Relaxed structures from a DFT study of Pb on Si's site at the triple Shockley stacking fault (5,3) on (0001) in SiC (P63mc); 4H polytype

They can include metastable forms, forms that only their symmetry keeps from distorting, and reference structures, such as a clean host or a free molecule. Many lattices were held, and may come from another functional. Learned potentials proposed many of the starting structures, and made any amorphous part.

A periodic cell with the fault and a point defect at one site (144 C, 1 Pb and 143 Si atoms), relaxed in r2SCAN:
288
Lattice="9.2277 -5.3276 0 0 10.6552 0 -1.538 -0.8879 30.1988" pbc="T T T"
Si 4.615 -2.664 0.017
Si 7.69 -2.664 0.02
Si 0.001 0 0.017
Si 3.076 -0.001 0.017
Si 6.153 -0.001 0.017
Si 1.538 2.664 0.017
Si 4.615 2.664 0.017
Si 7.691 2.664 0.017
Si 0 5.328 0.018
Si 3.076 5.328 0.017
Si 6.153 5.328 0.017
Si 1.539 7.991 0.02
C 4.615 -2.664 1.908
C 7.691 -2.663 1.909
C 0.002 0 1.908
C 3.077 0 1.907
C 6.153 0 1.907
C 1.539 2.664 1.907
C 4.615 2.664 1.907
C 7.691 2.664 1.907
C 0.001 5.328 1.908
C 3.077 5.328 1.907
C 6.153 5.328 1.907
C 1.539 7.992 1.909
Si 6.153 -3.552 2.531
Si 1.54 -0.888 2.531
Si 4.615 -0.888 2.53
Si 7.691 -0.888 2.531
Si 0.002 1.776 2.531
Si 3.077 1.776 2.53
Si 6.153 1.776 2.53
Si 1.539 4.44 2.53
Si 4.615 4.44 2.53
Si 7.691 4.44 2.53
Si 0.001 7.104 2.531
Si 3.077 7.104 2.531
C 6.153 -3.551 4.414
C 1.539 -0.887 4.414
C 4.615 -0.888 4.414
C 7.691 -0.887 4.414
C 0.002 1.776 4.414
C 3.077 1.776 4.414
C 6.153 1.776 4.414
C 1.539 4.44 4.414
C 4.615 4.44 4.414
C 7.691 4.44 4.414
C 0.001 7.104 4.414
C 3.077 7.104 4.414
Si 7.691 -4.439 5.044
Si 3.077 -1.776 5.044
Si 6.153 -1.776 5.044
Si 1.539 0.888 5.044
Si 4.615 0.888 5.044
Si 7.691 0.888 5.044
Si 0.001 3.552 5.044
Si 3.077 3.552 5.044
Si 6.153 3.552 5.044
Si 1.539 6.216 5.044
Si 4.615 6.216 5.044
Si 0.001 8.88 5.044
C 7.691 -4.44 6.934
C 3.077 -1.776 6.934
C 6.152 -1.776 6.934
C 1.539 0.888 6.934
C 4.614 0.888 6.934
C 7.69 0.888 6.934
C 0.001 3.552 6.934
C 3.077 3.552 6.934
C 6.153 3.552 6.934
C 1.539 6.215 6.934
C 4.614 6.215 6.934
C 0.001 8.879 6.934
Si 6.152 -3.552 7.557
Si 1.539 -0.888 7.557
Si 4.614 -0.888 7.557
Si 7.69 -0.888 7.557
Si 0.001 1.776 7.557
Si 3.077 1.776 7.558
Si 6.152 1.776 7.557
Si 1.539 4.439 7.557
Si 4.614 4.439 7.557
Si 7.691 4.44 7.557
Si 0.001 7.103 7.557
Si 3.077 7.103 7.557
C 6.152 -3.552 9.441
C 1.539 -0.888 9.441
C 4.614 -0.888 9.441
C 7.69 -0.888 9.441
C 0.001 1.776 9.441
C 3.077 1.776 9.442
C 6.152 1.776 9.441
C 1.539 4.439 9.441
C 4.614 4.439 9.441
C 7.691 4.44 9.441
C 0.001 7.103 9.441
C 3.076 7.103 9.441
Si 4.615 -2.664 10.066
Si 7.691 -2.664 10.066
Si 0.001 0 10.067
Si 3.077 0 10.068
Si 6.152 0 10.067
Si 1.539 2.664 10.068
Si 4.614 2.664 10.068
Si 7.69 2.664 10.066
Si 0.001 5.327 10.066
Si 3.077 5.327 10.067
Si 6.152 5.327 10.066
Si 1.539 7.992 10.066
C 0.002 5.327 11.95
C 4.615 -2.663 11.95
C 7.692 -2.665 11.95
C 0.002 0 11.953
C 3.077 0 11.954
C 6.152 0 11.953
C 1.539 2.664 11.954
C 4.615 2.664 11.954
C 7.69 2.663 11.95
C 3.077 5.327 11.953
C 6.152 5.327 11.95
C 1.539 7.993 11.95
Si 7.689 -4.441 12.575
Si 3.077 -1.776 12.577
Si 6.155 -1.777 12.575
Si 1.54 0.889 12.58
Si 4.614 0.888 12.58
Si 7.692 0.887 12.575
Si 0.001 3.552 12.577
Si 3.077 3.551 12.58
Si 6.153 3.552 12.577
Si 1.539 6.217 12.575
Si 4.615 6.217 12.575
Si -0.001 8.879 12.575
C 7.687 -4.443 14.458
C 3.077 -1.776 14.462
C 6.158 -1.778 14.458
C 1.539 0.888 14.468
C 4.615 0.888 14.469
C 7.695 0.885 14.458
C 0.001 3.552 14.462
C 3.077 3.552 14.468
C 6.153 3.552 14.462
C 1.54 6.221 14.458
C 4.614 6.221 14.458
C -0.003 8.878 14.458
Si 6.153 -3.552 15.087
Si 1.533 -0.893 15.082
Si 4.621 -0.893 15.082
Si 7.692 -0.889 15.09
Si -0.006 1.773 15.082
Si 3.077 1.776 15.103
Si 6.16 1.773 15.082
Si 1.538 4.448 15.082
Si 4.616 4.448 15.082
Si 7.689 4.439 15.09
Si 0.001 7.103 15.087
Si 3.077 7.105 15.09
C 6.152 -3.552 16.972
C 1.526 -0.9 16.96
C 4.627 -0.9 16.96
C 7.691 -0.888 16.979
C -0.016 1.771 16.96
C 3.076 1.776 17.009
C 6.168 1.771 16.96
C 7.69 4.439 16.979
C 1.535 4.456 16.96
C 4.618 4.456 16.96
C 0 7.103 16.972
C 3.076 7.104 16.979
Si 4.618 -2.672 17.611
Si 7.681 -2.663 17.611
Si 0.001 0 17.605
Si 3.076 -0.045 17.575
Si 6.151 0 17.605
Si 1.5 2.686 17.575
Si 4.653 2.686 17.575
Si 7.699 2.665 17.611
Si -0.005 5.335 17.611
Si 3.076 5.326 17.605
Si 6.157 5.335 17.611
Si 1.534 7.983 17.611
C 3.076 -0.244 19.423
C 1.327 2.785 19.423
C 4.824 2.785 19.423
C 4.624 -2.702 19.508
C 7.651 -2.655 19.508
C 0.01 0.005 19.505
C 6.142 0.005 19.505
C 7.728 2.673 19.508
C 3.076 5.316 19.505
C -0.028 5.354 19.508
C 6.179 5.355 19.508
C 1.527 7.953 19.508
Si 6.151 -3.553 20.14
Si 1.52 -0.942 20.13
Si 4.632 -0.942 20.13
Si 7.68 -0.883 20.134
Si -0.055 1.786 20.13
Si 6.206 1.786 20.13
Si 7.699 4.444 20.134
Si 1.501 4.481 20.13
Si 4.651 4.481 20.13
Si 0 7.103 20.14
Si 3.075 7.092 20.134
Pb 3.076 1.775 20.165
C 6.151 -3.553 22.032
C 1.537 -0.887 22.028
C 4.613 -0.887 22.028
C 7.688 -0.888 22.026
C 0.001 1.774 22.028
C 6.149 1.774 22.028
C 1.539 4.438 22.028
C 4.612 4.438 22.028
C 7.69 4.439 22.026
C -0.001 7.102 22.032
C 3.075 7.102 22.026
C 3.075 1.775 22.313
Si 7.688 -4.442 22.66
Si 3.075 -1.777 22.657
Si 6.153 -1.777 22.66
Si 1.513 0.873 22.72
Si 4.637 0.873 22.72
Si 7.69 0.886 22.66
Si -0.001 3.551 22.657
Si 3.075 3.579 22.72
Si 6.152 3.551 22.657
Si 1.538 6.216 22.66
Si 4.613 6.216 22.66
Si -0.002 8.878 22.66
C 7.688 -4.443 24.549
C 3.075 -1.776 24.547
C 6.154 -1.777 24.549
C 7.691 0.885 24.549
C 0 3.55 24.547
C 6.15 3.55 24.547
C 1.539 6.217 24.549
C 4.612 6.217 24.549
C -0.003 8.878 24.549
C 1.517 0.875 24.592
C 4.633 0.876 24.592
C 3.076 3.574 24.592
Si 4.615 -2.662 25.18
Si 7.69 -2.667 25.18
Si -0.013 -0.008 25.201
Si 3.076 -0.004 25.195
Si 6.164 -0.008 25.201
Si 1.534 2.665 25.195
Si 4.617 2.665 25.195
Si 7.689 2.661 25.18
Si 0.002 5.327 25.18
Si 3.076 5.341 25.201
Si 6.149 5.327 25.18
Si 1.536 7.993 25.18
C 4.615 -2.663 27.074
C 7.691 -2.666 27.074
C -0.007 -0.005 27.087
C 3.076 -0.002 27.083
C 6.159 -0.005 27.087
C 1.537 2.664 27.083
C 4.615 2.664 27.083
C 7.689 2.662 27.074
C 0.002 5.327 27.074
C 3.076 5.335 27.087
C 6.15 5.327 27.074
C 1.537 7.993 27.074
Si 7.686 -4.441 27.703
Si 3.076 -1.777 27.701
Si 6.154 -1.779 27.703
Si 1.536 0.886 27.703
Si 4.616 0.886 27.703
Si 7.693 0.887 27.703
Si -0.001 3.552 27.701
Si 3.076 3.554 27.703
Si 6.153 3.552 27.701
Si 1.537 6.218 27.703
Si 4.615 6.218 27.703
Si -0.002 8.876 27.703
C 7.689 -4.439 29.587
C 3.077 -1.777 29.585
C 6.153 -1.778 29.587
C 1.538 0.887 29.586
C 4.615 0.887 29.586
C 7.692 0.888 29.587
C 0 3.552 29.585
C 3.077 3.552 29.586
C 6.153 3.552 29.585
C 1.537 6.216 29.587
C 4.616 6.216 29.587
C 0 8.877 29.587

A periodic cell with the fault and a point defect at one site (144 C, 1 Pb and 143 Si atoms), relaxed in r2SCAN:
288
Lattice="9.2277 -5.3276 0 0 10.6552 0 -1.538 -0.8879 30.1988" pbc="T T T"
C 3.077 -0.244 1.809
C 1.327 2.786 1.81
C 4.826 2.786 1.81
C 4.625 -2.702 1.894
C 7.653 -2.654 1.894
C 0.011 0.006 1.892
C 6.143 0.006 1.892
C 7.729 2.674 1.894
C 3.077 5.316 1.892
C -0.027 5.355 1.894
C 6.181 5.355 1.894
C 1.529 7.954 1.894
Si 6.153 -3.552 2.525
Si 1.521 -0.941 2.517
Si 4.633 -0.941 2.517
Si 7.681 -0.882 2.521
Si -0.054 1.787 2.517
Pb 3.077 1.776 2.547
Si 6.208 1.787 2.517
Si 7.7 4.445 2.521
Si 1.502 4.482 2.517
Si 4.652 4.482 2.517
Si 0.001 7.103 2.525
Si 3.077 7.093 2.521
C 6.152 -3.552 4.416
C 1.539 -0.887 4.414
C 4.613 -0.886 4.414
C 7.689 -0.887 4.413
C 0.002 1.776 4.414
C 6.151 1.776 4.414
C 1.539 4.438 4.414
C 4.614 4.438 4.414
C 7.692 4.44 4.413
C 0.001 7.103 4.416
C 3.076 7.102 4.413
C 3.076 1.776 4.694
Si 7.689 -4.44 5.05
Si 6.152 -1.777 5.05
Si 7.691 0.888 5.05
Si 1.537 6.216 5.05
Si 4.615 6.216 5.05
Si 0 8.878 5.05
Si 3.076 -1.777 5.05
Si 1.514 0.874 5.109
Si 4.639 0.874 5.109
Si 0 3.552 5.05
Si 3.076 3.58 5.109
Si 6.153 3.552 5.05
C 7.687 -4.441 6.944
C 3.075 -1.774 6.947
C 6.152 -1.778 6.944
C 7.691 0.887 6.944
C 0.001 3.55 6.947
C 6.149 3.55 6.947
C 1.536 6.217 6.944
C 4.613 6.217 6.944
C -0.003 8.877 6.944
C 1.517 0.876 6.987
C 4.633 0.875 6.987
C 3.075 3.574 6.987
Si 6.151 -3.553 7.57
Si 1.532 -0.897 7.586
Si 4.617 -0.897 7.586
Si 7.69 -0.889 7.57
Si -0.01 1.775 7.586
Si 3.075 1.775 7.578
Si 6.16 1.775 7.586
Si 1.532 4.447 7.586
Si 4.617 4.447 7.586
Si 7.688 4.438 7.57
Si -0.001 7.103 7.57
Si 3.075 7.104 7.57
C 6.15 -3.552 9.458
C 1.536 -0.894 9.468
C 4.612 -0.894 9.468
C 7.687 -0.888 9.458
C -0.006 1.778 9.468
C 3.074 1.775 9.464
C 6.155 1.778 9.468
C 1.531 4.442 9.468
C 4.617 4.442 9.468
C 7.689 4.44 9.458
C -0.002 7.103 9.458
C 3.074 7.101 9.458
Si 4.612 -2.668 10.089
Si 7.685 -2.663 10.089
Si -0.002 -0.001 10.088
Si 3.074 -0.002 10.089
Si 6.15 -0.001 10.088
Si 1.535 2.664 10.089
Si 4.614 2.664 10.089
Si 7.691 2.665 10.089
Si -0.005 5.328 10.089
Si 3.074 5.327 10.088
Si 6.153 5.329 10.089
Si 1.537 7.987 10.089
C 4.612 -2.666 11.974
C 7.687 -2.663 11.974
C -0.001 0 11.973
C 3.075 -0.001 11.974
C 6.151 0 11.973
C 1.536 2.664 11.974
C 4.613 2.664 11.974
C 7.69 2.665 11.974
C -0.003 5.328 11.974
C 3.075 5.327 11.973
C 6.152 5.328 11.974
C 1.537 7.989 11.974
Si 7.689 -4.439 12.599
Si 3.075 -1.777 12.598
Si 6.15 -1.776 12.599
Si 1.537 0.888 12.598
Si 4.613 0.888 12.598
Si 7.688 0.888 12.599
Si -0.002 3.552 12.598
Si 3.075 3.551 12.598
Si 6.151 3.552 12.598
Si 1.536 6.214 12.599
Si 4.613 6.214 12.599
Si 0 8.879 12.599
C 7.689 -4.439 14.484
C 3.075 -1.776 14.484
C 6.151 -1.776 14.484
C 1.537 0.888 14.484
C 4.613 0.888 14.484
C 7.689 0.888 14.484
C -0.001 3.552 14.484
C 3.075 3.552 14.484
C 6.151 3.552 14.484
C 1.537 6.215 14.484
C 4.613 6.215 14.484
C 0 8.879 14.484
Si 6.151 -3.552 15.108
Si 1.537 -0.888 15.108
Si 4.613 -0.888 15.108
Si 7.689 -0.888 15.108
Si -0.001 1.776 15.108
Si 3.075 1.776 15.108
Si 6.151 1.776 15.108
Si 1.537 4.439 15.108
Si 4.613 4.44 15.109
Si 7.689 4.44 15.108
Si -0.001 7.104 15.108
Si 3.075 7.103 15.108
C 6.152 -3.552 16.993
C 1.538 -0.888 16.993
C 4.614 -0.888 16.993
C 7.69 -0.888 16.993
C 0 1.776 16.993
C 3.076 1.776 16.993
C 6.152 1.776 16.993
C 1.538 4.44 16.993
C 4.614 4.44 16.993
C 7.69 4.44 16.993
C 0 7.104 16.993
C 3.076 7.104 16.993
Si 4.614 -2.664 17.622
Si 7.69 -2.664 17.622
Si 0 0 17.622
Si 3.076 0 17.623
Si 6.152 0 17.622
Si 1.538 2.664 17.623
Si 4.614 2.664 17.622
Si 7.69 2.664 17.622
Si 0 5.328 17.622
Si 3.076 5.328 17.622
Si 6.152 5.328 17.622
Si 1.538 7.992 17.622
C 4.614 -2.664 19.512
C 7.69 -2.664 19.512
C 0 0 19.513
C 3.076 0 19.513
C 6.152 0 19.512
C 1.538 2.664 19.513
C 4.614 2.663 19.512
C 7.69 2.664 19.512
C 0 5.328 19.512
C 3.076 5.328 19.512
C 6.152 5.327 19.512
C 1.538 7.992 19.512
Si 6.152 -3.552 20.135
Si 1.538 -0.888 20.136
Si 4.614 -0.888 20.135
Si 7.69 -0.888 20.135
Si 0 1.776 20.136
Si 3.076 1.776 20.136
Si 6.152 1.775 20.135
Si 1.538 4.44 20.135
Si 4.613 4.439 20.135
Si 7.69 4.44 20.135
Si 0 7.104 20.135
Si 3.076 7.104 20.135
C 6.152 -3.553 22.019
C 1.538 -0.888 22.021
C 4.614 -0.889 22.02
C 7.69 -0.889 22.019
C 0 1.775 22.021
C 3.076 1.775 22.021
C 6.151 1.775 22.019
C 1.538 4.439 22.02
C 4.613 4.439 22.019
C 7.69 4.439 22.02
C 0 7.104 22.019
C 3.076 7.104 22.019
Si 7.69 -4.44 22.645
Si 3.076 -1.776 22.645
Si 6.152 -1.777 22.643
Si 1.538 0.887 22.646
Si 4.614 0.887 22.645
Si 7.69 0.887 22.643
Si 0 3.551 22.645
Si 3.075 3.551 22.645
Si 6.151 3.551 22.643
Si 1.538 6.216 22.643
Si 4.614 6.215 22.643
Si 0 8.879 22.645
C 7.69 -4.441 24.531
C 3.077 -1.776 24.531
C 6.153 -1.777 24.526
C 1.538 0.887 24.531
C 4.614 0.887 24.531
C 7.69 0.887 24.526
C 0.001 3.551 24.531
C 3.076 3.551 24.531
C 6.151 3.551 24.526
C 1.538 6.216 24.526
C 4.614 6.215 24.526
C 0 8.879 24.531
Si 4.617 -2.665 25.156
Si 7.69 -2.664 25.159
Si 0.001 0 25.162
Si 3.076 0 25.162
Si 6.154 -0.002 25.156
Si 1.538 2.662 25.162
Si 4.615 2.664 25.159
Si 7.688 2.663 25.156
Si 0.001 5.33 25.156
Si 3.076 5.33 25.156
Si 6.15 5.326 25.156
Si 1.538 7.991 25.159
C 4.62 -2.666 27.045
C 7.691 -2.664 27.049
C 6.157 -0.003 27.045
C 4.615 2.664 27.049
C 7.686 2.662 27.045
C 0.002 5.333 27.045
C 3.076 5.333 27.045
C 6.149 5.324 27.045
C 1.539 7.992 27.049
C 0.001 0 27.055
C 3.077 0 27.055
C 1.539 2.664 27.055
Si 7.683 -4.443 27.666
Si 3.084 -1.781 27.667
Si 6.155 -1.777 27.675
Si 1.539 0.888 27.688
Si 4.623 0.885 27.667
Si 7.691 0.888 27.671
Si 0 3.56 27.667
Si 3.078 3.56 27.667
Si 6.151 3.551 27.675
Si 1.539 6.218 27.675
Si 4.615 6.216 27.672
Si -0.006 8.874 27.666
C 7.675 -4.444 29.544
C 3.09 -1.787 29.544
C 4.631 0.883 29.544
C -0.002 3.569 29.544
C 3.081 3.569 29.544
C -0.011 8.868 29.544
C 6.153 -1.776 29.564
C 1.539 0.888 29.594
C 7.691 0.888 29.557
C 6.153 3.552 29.564
C 1.539 6.216 29.564
C 4.615 6.216 29.557
Si 6.144 -3.551 30.196
Si -1.536 -0.887 30.191
Si 1.539 -0.933 30.16
Si 4.614 -0.887 30.191
Si 7.686 -0.881 30.196
Si -0.038 1.799 30.16
Si 3.116 1.799 30.16
Si 6.162 1.777 30.196
Si 1.539 4.439 30.191
Si 4.62 4.447 30.196
Si -0.002 7.096 30.196
Si 3.081 7.096 30.196

A periodic cell with the fault and a point defect at one site (144 C, 1 Pb and 143 Si atoms), relaxed in r2SCAN:
288
Lattice="9.2277 -5.3276 0 0 10.6552 0 -1.538 -0.8879 30.1988" pbc="T T T"
Si 4.628 -2.67 0.005
Si 7.679 -2.606 -0.001
Pb 0.001 0.001 0.014
Si 3.133 -0.017 -0.001
Si 6.153 0.001 0.005
Si 7.648 2.626 -0.001
Si 1.551 2.722 -0.001
Si 4.602 2.657 0.005
Si 0.001 5.344 0.005
Si 3.077 5.329 0.005
Si 6.097 5.311 -0.001
Si 1.583 7.954 -0.001
C 4.619 -2.664 1.902
C 7.697 -2.661 1.901
C 3.076 -0.004 1.901
C 6.153 0.002 1.904
C 1.534 2.667 1.901
C 4.611 2.664 1.902
C 7.687 2.67 1.901
C 0.001 5.334 1.902
C 3.077 5.33 1.904
C 6.155 5.324 1.901
C 1.543 7.998 1.901
C 0.002 0.002 2.169
Si 6.157 -3.552 2.527
Si 4.618 -0.889 2.532
Si 7.693 -0.883 2.532
Si 3.073 1.776 2.527
Si 6.149 1.777 2.532
Si 1.538 4.445 2.532
Si 4.613 4.438 2.532
Si 0.001 7.11 2.527
Si 3.081 7.105 2.532
Si 1.562 -0.899 2.591
Si 0.001 1.804 2.591
Si 7.668 4.428 2.591
C 6.155 -3.552 4.418
C 4.617 -0.889 4.42
C 7.692 -0.883 4.42
C 3.074 1.776 4.417
C 6.149 1.777 4.42
C 1.537 4.445 4.42
C 4.612 4.438 4.42
C 0.001 7.108 4.417
C 3.08 7.105 4.42
C 1.557 -0.897 4.463
C 0.001 1.799 4.463
C 7.672 4.43 4.463
Si 7.688 -4.437 5.067
Si 3.089 -1.781 5.072
Si 6.156 -1.774 5.051
Si 1.541 0.891 5.067
Si 4.613 0.887 5.051
Si 7.689 0.892 5.051
Si 6.14 3.546 5.072
Si 0.001 3.568 5.072
Si 3.073 3.553 5.051
Si 1.54 6.22 5.051
Si 4.616 6.215 5.051
Si 0.001 8.878 5.067
C 6.153 -1.775 6.945
C 4.612 0.887 6.945
C 7.688 0.891 6.945
C 3.073 3.552 6.945
C 1.538 6.218 6.945
C 4.614 6.215 6.945
C 7.688 -4.438 6.955
C 3.082 -1.779 6.958
C 1.538 0.889 6.955
C 6.144 3.548 6.958
C -0.001 3.561 6.958
C -0.001 8.879 6.955
Si 6.15 -3.55 7.573
Si 1.54 -0.889 7.575
Si 4.617 -0.888 7.574
Si 7.688 -0.884 7.574
Si -0.001 1.78 7.575
Si 3.076 1.777 7.573
Si 6.149 1.774 7.574
Si 1.538 4.444 7.574
Si 4.61 4.44 7.574
Si 7.686 4.439 7.575
Si -0.001 7.103 7.573
Si 3.078 7.102 7.574
C 6.149 -3.551 9.458
C 1.537 -0.888 9.459
C 4.614 -0.887 9.459
C 7.687 -0.887 9.459
C -0.001 1.777 9.459
C 3.075 1.777 9.458
C 6.15 1.774 9.459
C 1.538 4.441 9.459
C 4.611 4.44 9.459
C 7.688 4.439 9.459
C -0.001 7.103 9.458
C 3.075 7.102 9.459
Si 4.612 -2.664 10.084
Si 7.688 -2.663 10.084
Si -0.001 0 10.084
Si 3.075 0 10.084
Si 6.15 0 10.086
Si 1.537 2.664 10.084
Si 4.613 2.664 10.084
Si 7.688 2.663 10.083
Si -0.001 5.328 10.084
Si 3.075 5.328 10.086
Si 6.15 5.328 10.084
Si 1.537 7.991 10.084
C 4.613 -2.664 11.969
C 7.689 -2.664 11.969
C -0.001 0 11.969
C 3.075 0 11.969
C 6.151 0 11.971
C 1.537 2.664 11.969
C 4.613 2.664 11.969
C 7.689 2.663 11.969
C -0.001 5.327 11.969
C 3.075 5.328 11.971
C 6.151 5.328 11.969
C 1.537 7.991 11.969
Si 7.689 -4.44 12.594
Si 3.075 -1.776 12.594
Si 6.151 -1.776 12.595
Si 1.537 0.888 12.594
Si 4.613 0.888 12.595
Si 7.689 0.888 12.595
Si -0.001 3.552 12.594
Si 3.075 3.552 12.595
Si 6.151 3.552 12.594
Si 1.537 6.215 12.595
Si 4.613 6.216 12.595
Si -0.001 8.879 12.594
C 7.69 -4.44 14.48
C 3.076 -1.776 14.48
C 6.152 -1.776 14.48
C 1.538 0.888 14.48
C 4.614 0.888 14.48
C 7.69 0.888 14.48
C 0 3.551 14.48
C 3.076 3.552 14.48
C 6.152 3.552 14.48
C 1.538 6.215 14.48
C 4.614 6.215 14.48
C 0 8.879 14.48
Si 6.152 -3.552 15.105
Si 1.538 -0.888 15.104
Si 4.614 -0.888 15.105
Si 7.69 -0.888 15.104
Si 0 1.776 15.104
Si 3.076 1.776 15.105
Si 6.152 1.776 15.104
Si 1.538 4.44 15.105
Si 4.614 4.439 15.104
Si 7.69 4.44 15.104
Si 0 7.104 15.105
Si 3.076 7.103 15.104
C 6.153 -3.552 16.989
C 1.538 -0.888 16.989
C 4.615 -0.888 16.989
C 7.69 -0.888 16.989
C 0.001 1.776 16.989
C 3.077 1.776 16.989
C 6.153 1.776 16.989
C 1.539 4.44 16.989
C 4.615 4.44 16.989
C 7.691 4.44 16.989
C 0.001 7.104 16.989
C 3.076 7.103 16.989
Si 4.615 -2.664 17.618
Si 7.69 -2.664 17.619
Si 0 0 17.619
Si 3.076 0 17.618
Si 6.153 0 17.618
Si 1.538 2.663 17.618
Si 4.615 2.664 17.619
Si 7.69 2.664 17.619
Si 0 5.328 17.618
Si 3.077 5.327 17.618
Si 6.153 5.327 17.619
Si 1.539 7.991 17.619
C 4.615 -2.665 19.508
C 7.691 -2.664 19.509
C 0.001 0 19.509
C 3.076 0 19.508
C 6.153 0 19.507
C 1.538 2.663 19.508
C 4.615 2.663 19.509
C 7.691 2.664 19.51
C 0.001 5.328 19.508
C 3.077 5.327 19.507
C 6.153 5.327 19.51
C 1.539 7.991 19.509
Si 6.153 -3.552 20.132
Si 1.539 -0.888 20.132
Si 4.615 -0.888 20.128
Si 7.691 -0.888 20.131
Si 0.001 1.775 20.132
Si 3.076 1.775 20.131
Si 6.153 1.776 20.132
Si 1.539 4.439 20.128
Si 4.615 4.439 20.132
Si 7.691 4.439 20.134
Si 0.001 7.103 20.132
Si 3.077 7.103 20.131
C 6.153 -3.552 22.017
C 1.539 -0.889 22.017
C 4.615 -0.888 22.01
C 7.691 -0.887 22.016
C 0.001 1.776 22.017
C 3.076 1.775 22.016
C 6.152 1.775 22.017
C 1.539 4.439 22.01
C 4.614 4.439 22.017
C 7.691 4.439 22.019
C 0.001 7.103 22.017
C 3.078 7.102 22.016
Si 7.691 -4.44 22.644
Si 3.079 -1.776 22.638
Si 6.151 -1.774 22.638
Si 1.538 0.887 22.643
Si 4.614 0.885 22.638
Si 7.691 0.888 22.643
Si 0.003 3.554 22.638
Si 3.074 3.552 22.638
Si 6.152 3.551 22.644
Si 1.54 6.213 22.638
Si 4.615 6.215 22.643
Si 0.001 8.879 22.644
C 7.691 -4.436 24.53
C 3.083 -1.776 24.521
C 6.15 -1.77 24.521
C 1.538 0.888 24.529
C 4.612 0.883 24.521
C 7.691 0.889 24.529
C 0.004 3.557 24.521
C 3.071 3.552 24.521
C 6.15 3.55 24.53
C 1.542 6.21 24.521
C 4.616 6.215 24.529
C 0.004 8.878 24.53
Si 7.691 -2.649 25.144
Si 4.602 2.656 25.144
Si 1.552 7.984 25.144
Si 4.619 -2.664 25.158
Si 0.002 0 25.16
Si 3.075 -0.003 25.158
Si 6.151 0.004 25.158
Si 1.535 2.664 25.158
Si 7.691 2.664 25.16
Si 0.003 5.331 25.158
Si 3.079 5.324 25.158
Si 6.153 5.328 25.16
C 7.691 -2.631 27.021
C 4.587 2.648 27.021
C 1.568 7.976 27.021
C 4.625 -2.665 27.053
C -0.001 -0.001 27.056
C 3.071 -0.007 27.053
C 6.15 0.01 27.053
C 1.53 2.663 27.053
C 7.691 2.667 27.056
C 0.005 5.338 27.053
C 3.084 5.321 27.053
C 6.155 5.327 27.056
Si 7.691 -4.395 27.638
Si 6.115 3.531 27.638
Si 0.039 8.858 27.638
Si 3.088 -1.782 27.676
Si 6.155 -1.762 27.676
Si 1.535 0.886 27.682
Si 4.603 0.883 27.676
Si 7.691 0.894 27.682
Si 3.067 3.545 27.676
Si 0 3.566 27.676
Si 1.551 6.211 27.676
Si 4.62 6.214 27.682
C 7.691 -4.194 29.48
C 5.94 3.43 29.48
C 0.213 8.758 29.48
C 3.116 -1.789 29.567
C 6.146 -1.734 29.567
C 1.527 0.882 29.574
C 4.583 0.863 29.567
C 7.691 0.903 29.574
C 3.038 3.538 29.567
C 0.008 3.594 29.567
C 1.571 6.191 29.567
C 4.627 6.21 29.574
